Relaxed structures from a DFT study of an O vacancy near the interface of monoclinic HfO2(001) on amorphous SiO2

They can include metastable forms and reference structures, such as a clean host or a free molecule. Learned potentials proposed many of the starting structures, and made any amorphous part.

A periodic cell (Hf100O355Si78, charge -1, net moment 1 μB), relaxed in HSE06:
533
Lattice="11.5873 11.5557 0 -11.3424 11.5557 0 0 0 26.6217" pbc="T T T"
O -0.958 1.831 0.111
O 0.539 4.082 0.054
O 2.88 8.649 0.081
O -3.524 8.812 0.09
O 7.941 8.838 0.109
O -8.003 11.329 0.092
O 3.46 11.327 0.099
O -0.837 13.371 0.113
O 0.641 15.633 0.066
O 2.997 20.201 0.098
O 1.193 6.737 0.212
O 1.295 18.292 0.218
O -5.181 15.711 0.317
O 6.296 15.715 0.317
O -1.831 5.304 0.504
O 0.592 9.307 0.511
O -8.552 13.86 0.51
O 2.906 13.856 0.518
O -1.713 16.854 0.527
O 0.708 20.864 0.518
O -3.877 11.811 0.612
O 7.583 11.813 0.625
O 5.459 7.026 0.747
Hf -5.765 11.401 0.666
Hf 5.692 11.408 0.686
O -6.024 7.023 0.77
Hf 3.551 6.787 0.937
Hf -1.467 9.015 0.973
Hf 3.656 18.341 0.971
Hf -1.346 20.572 0.981
Hf 0.791 2.235 1.228
Hf 0.91 13.786 1.234
Hf -3.694 4.489 1.261
Hf -3.585 16.045 1.264
Hf -2.219 12.348 1.417
Hf 9.249 12.347 1.415
Hf -6.615 14.75 1.395
Hf 4.859 14.755 1.401
Hf 0.129 5.59 1.586
Hf -9.057 10.104 1.561
Hf 2.404 10.097 1.556
Hf 0.246 17.143 1.596
Hf -4.65 7.997 1.677
Hf 6.818 7.995 1.684
O 3.618 4.912 1.756
O -10.143 11.876 1.781
O 1.318 11.87 1.785
O -3.027 14.243 1.823
O 8.439 14.241 1.821
O 3.74 16.457 1.764
O -5.611 9.741 1.886
O 5.848 9.734 1.889
O -0.834 7.357 2.008
O -0.719 18.909 2.009
O -1.339 10.693 2.397
O 10.127 10.692 2.403
O -5.873 13.005 2.362
O 5.591 13.003 2.365
O 0.904 3.781 2.54
O -3.725 6.174 2.461
O -3.602 17.726 2.471
O -8.182 8.361 2.573
O 3.278 8.353 2.563
O 1.028 15.333 2.551
O -0.64 1.748 2.741
O -2.852 8.673 2.715
O 8.614 8.671 2.723
O -0.52 13.3 2.747
O 1.663 6.267 2.834
O -7.614 10.963 2.793
O 3.848 10.961 2.791
O -5.04 15.573 2.835
O 6.426 15.574 2.831
O 1.802 17.83 2.821
O -1.155 5.115 3.211
O -7.804 14.413 3.219
O 3.667 14.412 3.232
O -1.02 16.673 3.235
O 1.241 9.735 3.27
O -3.203 12.116 3.285
O 8.267 12.117 3.287
O 1.368 21.299 3.273
O -5.575 7.591 3.494
O 5.88 7.583 3.49
Hf 2.618 4.622 3.701
Hf -1.977 6.973 3.712
Hf -11.128 11.563 3.662
Hf 0.332 11.554 3.666
Hf -4.198 13.848 3.7
Hf 7.268 13.849 3.698
Hf 2.741 16.176 3.703
Hf -1.851 18.529 3.722
Hf -6.628 9.358 3.757
Hf 4.829 9.35 3.752
Hf -7.375 12.615 4.035
Hf 4.085 12.61 4.038
Hf 1.762 7.931 4.14
Hf -2.806 10.303 4.11
Hf 8.663 10.304 4.107
Hf 1.89 19.494 4.141
Hf -0.61 3.362 4.16
Hf -5.155 5.696 4.181
Hf -0.486 14.908 4.17
Hf -5.029 17.248 4.187
O -9.408 12.349 4.412
O 2.051 12.348 4.416
O -2.613 3.046 4.51
O 4.318 5.391 4.483
O -4.816 10.043 4.466
O 6.649 10.035 4.455
O -2.488 14.586 4.522
O 4.438 16.956 4.478
O -0.246 7.543 4.585
O -0.117 19.122 4.569
O -5.482 12.881 5.044
O 5.978 12.879 5.035
O 1.299 3.649 5.089
O -3.255 5.942 5.114
O -0.928 10.56 5.051
O 10.544 10.564 5.051
O 1.427 15.198 5.105
O -3.126 17.496 5.122
O -7.824 8.264 5.162
O 3.634 8.257 5.161
O -0.312 1.478 5.341
O -0.195 13.03 5.349
O 2.068 6.084 5.426
O -2.517 8.395 5.363
O -7.088 10.734 5.356
O 4.373 10.723 5.352
O -4.735 15.343 5.394
O 6.724 15.342 5.386
O 2.186 17.64 5.413
O -2.387 19.949 5.375
O -0.973 4.411 5.946
O 1.353 8.984 5.914
O -3.193 11.312 5.929
O 8.275 11.308 5.92
O -7.751 13.615 5.888
O 3.711 13.601 5.905
O 1.485 20.536 5.926
O -5.516 6.596 6.05
O 5.953 6.602 6.05
O -0.847 15.941 5.961
Hf 1.593 1.75 6.29
Hf -5.192 10.978 6.315
Hf 6.276 10.969 6.294
Hf 1.708 13.296 6.297
Hf -2.988 4.066 6.352
Hf 3.927 6.355 6.389
Hf -0.621 8.631 6.35
Hf -2.862 15.605 6.364
Hf 4.045 17.927 6.382
Hf -0.491 20.186 6.353
Hf -1.462 11.995 6.74
Hf 10.024 11.98 6.721
Hf -6.033 14.317 6.729
Hf 5.43 14.319 6.721
Hf 0.766 5.073 6.8
Hf -3.774 7.363 6.795
Hf -8.36 9.673 6.758
Hf 3.096 9.651 6.756
Hf 0.893 16.628 6.794
Hf -3.643 18.905 6.8
O 2.133 11.445 7.045
O 4.36 4.539 7.141
O -4.767 9.136 7.096
O 6.718 9.133 7.095
O -9.326 11.463 7.054
O 9.084 13.799 7.125
O 4.47 16.095 7.132
O -2.382 13.805 7.171
O -0.03 18.419 7.236
O -0.111 6.891 7.287
O 1.635 3.366 7.681
O -0.601 10.289 7.652
O -5.141 12.615 7.688
O 6.31 12.609 7.653
O 1.764 14.916 7.712
O -0.471 21.838 7.653
O -2.901 5.669 7.765
O -7.472 7.972 7.766
O 3.996 7.957 7.773
O -2.77 17.208 7.77
O -6.69 10.541 7.945
O 4.78 10.52 7.93
O 0.095 1.285 7.954
O -2.118 8.198 8.006
O 0.222 12.848 7.959
O -4.33 15.177 8.005
O 7.133 15.189 7.985
O 2.565 17.485 8.04
O -1.99 19.752 8.04
O 2.444 5.907 8.06
O 1.984 9.287 8.511
O 8.928 11.638 8.508
O -2.534 11.653 8.534
O -7.085 13.999 8.511
O 4.395 13.998 8.539
O 2.136 20.877 8.521
O -0.344 4.701 8.606
O -0.188 16.273 8.618
O 6.674 7.044 8.673
O -4.807 7.055 8.671
Hf -5.806 8.831 8.95
Hf 5.681 8.82 8.932
Hf -10.357 11.138 8.908
Hf 1.084 11.115 8.88
Hf 8.015 13.435 8.897
Hf 3.315 4.208 9.002
Hf -3.475 13.433 8.965
Hf 3.431 15.774 8.975
Hf -1.235 6.517 9.076
Hf -1.109 18.075 9.077
Hf -6.663 12.188 9.327
Hf 4.814 12.159 9.283
Hf 0.135 2.886 9.37
Hf -4.382 5.227 9.436
Hf -2.085 9.83 9.363
Hf 9.386 9.848 9.361
Hf 0.258 14.459 9.388
Hf -4.219 16.749 9.438
Hf 2.491 7.536 9.476
Hf 2.613 19.127 9.466
O -4.081 9.562 9.713
O 7.394 9.551 9.728
O 2.821 11.818 9.664
O -8.647 11.859 9.694
O -6.237 16.49 9.839
O 5.195 16.468 9.841
O -1.875 2.425 9.853
O -1.721 13.99 9.891
O 0.646 18.674 9.927
O 0.563 6.932 10.056
O 1.988 3.206 10.245
O -0.193 10.138 10.208
O -0.084 21.708 10.211
O -4.814 12.437 10.342
O 6.697 12.408 10.255
O 2.129 14.743 10.306
O -2.515 5.387 10.382
O -7.044 7.75 10.382
O 4.45 7.785 10.385
O -2.36 16.945 10.394
O -6.338 10.247 10.524
O 5.139 10.252 10.51
O 7.418 14.861 10.527
O 0.467 1.012 10.569
O -1.734 7.948 10.649
O 0.586 12.56 10.555
O -4.025 14.874 10.571
O 2.941 17.165 10.636
O 2.901 5.691 10.681
O -1.645 19.494 10.738
O -7.096 13.336 11.024
O 2.118 8.803 11.112
O -2.477 10.958 11.119
O 8.973 10.966 11.139
O 4.423 13.184 11.063
O 2.227 20.399 11.122
O -0.29 3.729 11.265
O -0.109 15.432 11.253
O -4.768 6.113 11.481
Hf 2.433 12.779 11.53
O -4.592 17.718 11.468
Hf -2.301 3.622 11.589
Hf 4.765 5.989 11.568
Hf -4.387 10.451 11.618
Hf 7.064 10.474 11.599
Hf -9.031 12.901 11.586
Hf -2.174 15.163 11.605
Hf 4.823 17.5 11.616
Hf 0.094 8.268 11.732
Hf 0.248 19.823 11.717
Hf -0.713 11.555 11.834
Hf 10.762 11.554 11.846
Hf 6.228 13.765 11.794
Hf 1.272 4.85 11.883
Hf -7.615 9.518 11.926
Hf 3.858 9.477 11.888
Hf -5.354 13.735 11.973
Hf 1.648 16.155 12.027
O -3.86 8.752 12.332
O 2.99 11.129 12.32
O -8.415 11.214 12.315
Hf -3.04 6.991 12.4
O 7.515 8.774 12.374
Hf -2.908 18.611 12.365
O 5.123 15.434 12.481
O -6.398 15.554 12.518
O 1.576 18.413 12.571
O 1.484 6.969 12.737
O -0.424 9.872 12.724
O -0.326 21.407 12.72
O 2.393 3.123 12.815
O -1.694 13.239 12.802
O 9.737 13.193 12.816
O 2.65 14.458 12.846
O -4.058 12.152 12.905
O 7.302 12.231 12.886
O -2.111 4.968 13.041
O -7.473 7.689 12.972
O 4.039 7.702 13.008
O 7.716 14.626 13.05
O -1.034 7.148 13.135
O -5.964 10.359 13.11
O 5.433 10.527 13.085
O -3.752 14.599 13.079
O -2.027 16.518 13.08
O -10.641 12.233 13.17
O 0.806 12.224 13.177
O -0.857 18.629 13.174
O 3.396 16.924 13.28
Si 3.665 3.808 13.522
O 3.287 5.431 13.523
O -6.438 12.969 13.528
Si 4.1 14.71 13.54
O 4.895 13.193 13.585
Si 2.837 18.424 13.579
Si -0.638 5.519 13.651
Si 2.755 6.97 13.7
Si -3.086 13.233 13.658
Si 8.35 13.259 13.653
O 0.566 16.326 13.653
Si -0.78 17.135 13.931
Si -6.234 11.525 14.228
Si 5.141 11.648 14.218
O -3.509 6.884 14.324
O 1.605 9.847 14.328
O -3.262 18.508 14.348
O 1.748 21.374 14.251
Si -10.595 11.29 14.469
Si 0.803 11.297 14.491
O 3.881 11.137 15.044
O -7.462 14.913 15.009
O -7.465 10.937 15.084
O -0.694 11.002 15.09
O 10.838 11.032 15.091
O 4.005 15.064 15.072
O 2.432 18.951 15.055
O 2.41 7.492 15.183
O -0.733 5.27 15.32
O -3.13 13.214 15.283
O 8.302 13.238 15.276
O -5.144 11.69 15.422
O 6.228 11.829 15.387
O -2.429 8.986 15.512
O -0.958 16.934 15.534
Si 1.747 20.346 15.519
Si 1.66 8.866 15.625
O 8.982 9.126 15.55
Si -3.18 7.549 15.729
O -9.744 11.953 15.696
O 1.595 12.003 15.745
Si -3.108 19.238 15.753
O 0.199 20.185 15.925
Si -1.114 9.738 16.026
Si -0.962 21.325 16.006
O 0.132 8.686 16.077
Si -4.444 12.885 16.226
Si 6.992 12.954 16.238
Si -8.502 11.08 16.284
Si 2.9 11.217 16.304
O 6.773 7.891 16.387
O -5.361 14.228 16.416
Si -6.755 15.056 16.438
O -4.558 7.766 16.523
O 6.119 14.318 16.452
Si 4.738 15.182 16.491
O 4.723 5.095 16.69
O -9.018 9.576 16.678
O 2.508 9.693 16.739
O 4.914 16.764 16.74
O -2.294 6.674 16.784
Si -1.022 5.69 16.856
O -2.33 18.453 16.971
Si -1.109 17.405 17.067
O 0.282 6.454 17.45
O -1.357 10.287 17.51
O 10.261 10.285 17.515
O 3.576 11.993 17.533
O -7.827 14.474 17.486
O 4.596 7.647 17.63
O -6.839 7.75 17.619
O -7.884 11.828 17.566
O 3.679 14.627 17.568
O 0.245 18.131 17.567
O -4.118 12.341 17.718
O 7.309 12.327 17.692
Si -5.316 8.309 17.809
Si 6.083 8.304 17.767
Si 4.245 6.079 17.891
O -5.058 9.888 17.876
O 6.281 9.894 17.881
Si 4.321 17.76 17.878
O -1.295 4.544 18.035
O 2.734 17.628 18.04
O 2.689 5.938 18.209
O -1.338 16.242 18.219
Si -8.254 13.194 18.354
Si 3.227 13.324 18.387
O 1.513 1.628 18.677
Si 1.229 6.333 18.74
Si -4.409 11.094 18.732
Si 7.019 11.074 18.705
O 1.652 13.317 18.701
Si 1.322 17.93 18.741
Si -1.413 10.596 19.075
Si 10.06 10.564 19.075
O 5.105 5.569 19.157
O -4.827 7.704 19.244
O 6.675 7.682 19.156
O 5.031 17.259 19.238
O 8.458 10.671 19.349
O -2.988 10.745 19.449
O -0.56 11.929 19.37
O 10.85 11.912 19.456
Si -0.738 4.335 19.573
O 1.29 7.713 19.561
O 1.436 19.254 19.64
O 0.634 5.185 19.704
O -7.369 13.272 19.687
O 4.117 13.315 19.716
Si -0.615 15.931 19.67
O 0.809 16.707 19.668
Si 0.397 1.433 19.835
Si 0.52 13.028 19.823
O -0.717 9.404 19.926
O -5.528 11.369 19.862
O 5.95 11.393 19.869
O -0.603 20.929 19.944
O -0.405 2.814 19.964
Si 6.185 6.401 20.007
O -0.329 14.381 19.979
Si -5.378 6.427 20.056
O -4.174 5.396 20.284
O -3.902 17.017 20.319
O 1.83 10.099 20.433
Si 0.727 8.902 20.469
O -9.643 10.103 20.461
Si 0.845 20.459 20.507
Si -6.52 12.334 20.679
Si 4.944 12.341 20.691
O -1.742 4.826 20.752
O -1.505 16.417 20.937
O -10.155 12.534 21.196
O 1.302 12.533 21.175
O 5.441 6.788 21.405
Si -3.164 4.983 21.47
O -6.038 6.806 21.491
O 3.796 11.534 21.535
O 5.957 13.245 21.548
O -5.493 13.263 21.5
Si -9.26 11.221 21.585
Si 2.195 11.216 21.561
O -7.658 11.539 21.554
Si -2.976 16.567 21.557
O 0.567 8.453 22.025
O -6.102 15.737 21.97
O 5.335 15.729 22
O 7.87 15.131 22.116
O -3.575 15.151 22.141
O 0.675 20.021 22.061
Si -5.076 14.547 22.361
Si 6.373 14.545 22.381
Si 5.04 5.692 22.525
O -3.171 6.173 22.601
Si 5.15 17.235 22.578
O -3.015 17.749 22.688
O -9.739 10.594 23.023
O 1.714 10.588 22.996
O 3.554 5.814 23.085
O 3.665 17.368 23.131
Si 0.749 9.311 23.386
Si 0.875 20.88 23.415
O -5.436 5.824 23.835
O -5.328 17.414 23.802
Si -4.04 6.599 23.924
O -0.689 9.794 23.918
O -5.268 14.019 23.89
O 6.198 14.039 23.919
Si -3.932 18.171 23.973
O -0.559 21.368 23.951
O -4.324 8.159 24.211
O 7.131 8.175 24.246
O -1.191 12.236 24.331
O 10.265 12.252 24.339
O -0.224 2.982 24.424
O 1.738 4.641 24.361
O -0.112 14.528 24.431
O 1.833 16.207 24.383
Si 3.24 5.167 24.547
O -3.175 10.398 24.484
O 8.289 10.412 24.497
O 1.333 8.403 24.588
O -7.801 12.993 24.589
O 3.668 12.989 24.598
Si 3.337 16.719 24.585
O 1.458 19.959 24.605
O -0.706 5.509 24.753
Si -1.646 10.744 24.789
Si 9.815 10.763 24.806
O -0.63 17.046 24.767
Si -6.516 13.984 24.895
Si 4.943 13.989 24.914
O -7.165 15.45 24.916
O 4.274 15.445 24.952
Si 0.356 4.349 25.067
Si 0.45 15.9 25.079
Si -0.361 1.609 25.215
O -3.269 6.022 25.225
Si -0.24 13.15 25.216
Si -4.179 9.392 25.274
Si 7.282 9.416 25.296
O -3.194 17.583 25.292
O 3.456 6.218 25.693
O -5.505 10.181 25.704
O 5.953 10.201 25.715
O -10.201 12.632 25.674
O 1.264 12.624 25.674
O 3.559 17.769 25.729
Si -1.756 6.213 25.754
Si -1.659 17.764 25.779
O -1.302 7.717 26.005
Si -8.565 12.655 25.981
Si 2.897 12.653 25.988
O -1.201 19.269 26.013
Si 1.381 8.217 26.189
Si 1.5 19.771 26.203
O -1.484 10.74 26.404
O 9.977 10.758 26.421
O -6.119 13.385 26.366
O 5.342 13.388 26.383
